Relaxed point defects in MoCTa (P4/nmm)

Each is one defect in a periodic cell, named by the atoms that it adds and removes. Nearby atoms may have rearranged, and its site needn't be the most stable one. Unless it was free, the lattice is the bulk crystal's, which may come from another functional.

Cu in place of one Ta atom (C20CuMo20Ta19), relaxed in r2SCAN:
60
Lattice="-9.5033 -3.1678 0 3.1678 -9.5033 0 3.1678 6.3355 7.6843" pbc="T T T"
Mo -5.539 -11.877 0.611
Mo -5.539 -8.705 0.66
Mo -2.373 -8.715 0.672
Mo 0.792 -8.709 0.66
Mo -5.546 -5.54 0.672
Mo -2.372 -5.541 0.656
Mo 0.802 -5.542 0.672
Mo -5.536 -2.374 0.66
Mo -2.371 -2.367 0.672
Mo 0.796 -2.377 0.66
Ta -3.943 -7.138 2.733
Ta -0.775 -7.113 2.733
Ta -3.968 -3.97 2.734
Ta 2.38 -3.957 2.743
Ta -0.8 -3.945 2.734
Ta -3.956 -0.79 2.743
C -5.54 -8.72 2.779
C -2.364 -8.708 2.771
Ta 2.42 -7.162 2.776
C -5.538 -5.548 2.771
C -2.372 -5.541 2.779
C 0.795 -5.534 2.771
Ta -7.163 -3.921 2.776
C -5.55 -2.373 2.778
C -2.379 -2.375 2.771
C 0.796 -2.363 2.778
Ta -7.16 -0.829 2.776
Ta -0.751 -0.75 2.776
C -2.361 0.794 2.778
C 0.796 0.794 2.755
C -3.951 -7.137 4.891
C -0.776 -7.12 4.891
Ta 3.968 -5.554 4.932
Ta -2.372 -5.541 4.94
Ta 0.767 -5.504 4.91
C -3.967 -3.962 4.891
C 2.38 -3.957 4.898
C -0.793 -3.946 4.891
Ta -5.552 -2.377 4.932
Ta -2.409 -2.403 4.91
Ta 0.793 -2.361 4.932
Ta 3.994 -2.41 4.91
C -3.956 -0.79 4.898
C -0.802 -0.799 4.924
C 2.39 -0.804 4.924
Ta -5.502 0.824 4.91
Ta -2.359 0.798 4.932
C -0.798 2.392 4.924
C 2.394 2.388 4.924
Cu 0.796 0.795 5.362
Mo -3.964 -3.964 7.013
Mo 2.38 -3.957 7.017
Mo -0.795 -3.948 7.012
Mo -3.956 -0.79 7.017
Mo -0.791 -0.794 6.99
Mo 2.385 -0.793 6.99
Mo -3.947 2.385 7.012
Mo -0.793 2.381 6.99
Mo 2.383 2.383 6.99
Mo 2.387 5.537 7.013

Cu in place of one Mo atom (C20CuMo19Ta20), relaxed in r2SCAN:
60
Lattice="-9.5033 -3.1678 0 3.1678 -9.5033 0 3.1678 6.3355 7.6843" pbc="T T T"
Mo -5.546 -8.737 0.66
Mo -2.39 -8.738 0.653
Mo 0.817 -8.714 0.66
Mo 0.819 -5.558 0.653
Mo -5.57 -5.529 0.653
Mo -2.376 -5.544 0.669
Mo -5.569 -2.373 0.66
Mo 0.795 -2.35 0.66
Mo -2.362 -2.349 0.653
Cu -8.711 -2.376 0.862
Ta -3.955 -7.137 2.74
Ta -0.783 -7.123 2.74
Ta -3.969 -3.964 2.74
Ta -0.796 -3.95 2.74
Ta 2.376 -3.96 2.729
Ta -3.96 -0.792 2.729
C -5.543 -8.718 2.781
C -2.374 -8.715 2.772
Ta 2.399 -7.151 2.756
C -5.547 -5.545 2.772
C -2.376 -5.544 2.786
C 0.795 -5.542 2.772
Ta -7.151 -3.936 2.756
C -5.55 -2.376 2.781
C -2.378 -2.372 2.772
C 0.792 -2.369 2.781
Ta -7.151 -0.815 2.756
Ta -0.768 -0.769 2.756
C -2.369 0.792 2.781
C 0.792 0.792 2.847
C -3.962 -7.134 4.898
C -0.786 -7.13 4.898
Ta -2.376 -5.544 4.923
Ta 0.793 -5.542 4.934
Ta 3.954 -5.547 4.941
C -3.966 -3.958 4.898
C -0.79 -3.954 4.898
C 2.376 -3.96 4.886
Ta -5.547 -2.371 4.941
Ta -2.378 -2.374 4.934
Ta 0.797 -2.372 4.941
Ta 3.958 -2.378 4.934
C -3.96 -0.792 4.886
C -0.791 -0.794 4.896
C 2.378 -0.791 4.896
Ta -5.542 0.79 4.934
Ta -2.372 0.787 4.941
C -0.794 2.375 4.896
C 2.375 2.378 4.896
Ta 0.792 0.792 5.025
Mo -3.934 -3.983 7.002
Mo -0.815 -3.986 7.002
Mo 2.376 -3.96 7.006
Mo -3.96 -0.792 7.006
Mo -0.802 -0.798 7.014
Mo 2.382 -0.802 7.014
Mo -3.986 2.399 7.002
Mo -0.798 2.386 7.014
Mo 2.386 2.382 7.014
Mo 2.399 5.57 7.002

Cu in place of one C atom (C19CuMo20Ta20), relaxed in r2SCAN:
60
Lattice="-9.5033 -3.1678 0 3.1678 -9.5033 0 3.1678 6.3355 7.6843" pbc="T T T"
Mo -5.544 -11.879 0.32
Mo -5.547 -8.73 0.68
Mo -2.353 -8.693 0.671
Mo 0.811 -8.715 0.68
Mo -5.525 -5.566 0.671
Mo -2.376 -5.544 0.664
Mo 0.773 -5.521 0.671
Mo -5.562 -2.373 0.68
Mo -2.398 -2.394 0.671
Mo 0.795 -2.357 0.68
Cu 0.792 0.792 2.602
Ta -3.965 -7.117 2.73
Ta -0.802 -7.133 2.73
Ta -3.95 -3.954 2.73
Ta -0.786 -3.97 2.73
C -5.541 -8.71 2.788
C -2.354 -8.687 2.807
Ta 2.265 -7.011 2.771
C -5.52 -5.565 2.807
C -2.376 -5.544 2.784
C 0.768 -5.522 2.807
Ta -7.016 -4.076 2.771
Ta 2.376 -3.96 2.764
C -5.542 -2.378 2.788
C -2.397 -2.4 2.807
C 0.79 -2.378 2.788
Ta -0.908 -0.903 2.771
Ta -3.96 -0.792 2.764
Ta -7.011 -0.681 2.771
C -2.378 0.794 2.788
C -3.958 -7.126 4.886
C -0.793 -7.126 4.886
Ta 3.961 -5.567 4.937
Ta -2.376 -5.544 4.935
C -3.958 -3.961 4.886
C -0.793 -3.961 4.886
C 2.376 -3.96 4.916
Ta -5.567 -2.377 4.937
Ta 0.791 -2.353 4.937
C -3.96 -0.792 4.916
C -0.797 -0.799 4.901
C 2.383 -0.797 4.901
Ta -2.353 0.793 4.937
C -0.799 2.381 4.901
C 2.381 2.383 4.901
Ta 0.775 -5.531 4.988
Ta -2.389 -2.393 4.988
Ta 3.977 -2.389 4.988
Ta -5.531 0.809 4.988
Ta 0.792 0.792 5.135
Mo 2.376 -3.96 7.022
Mo -3.995 -3.927 6.988
Mo -0.76 -3.924 6.988
Mo -3.96 -0.792 7.022
Mo -0.802 -0.816 7.026
Mo 2.4 -0.802 7.026
Mo -3.924 2.344 6.988
Mo -0.816 2.386 7.026
Mo 2.386 2.4 7.026
Mo 2.344 5.508 6.988
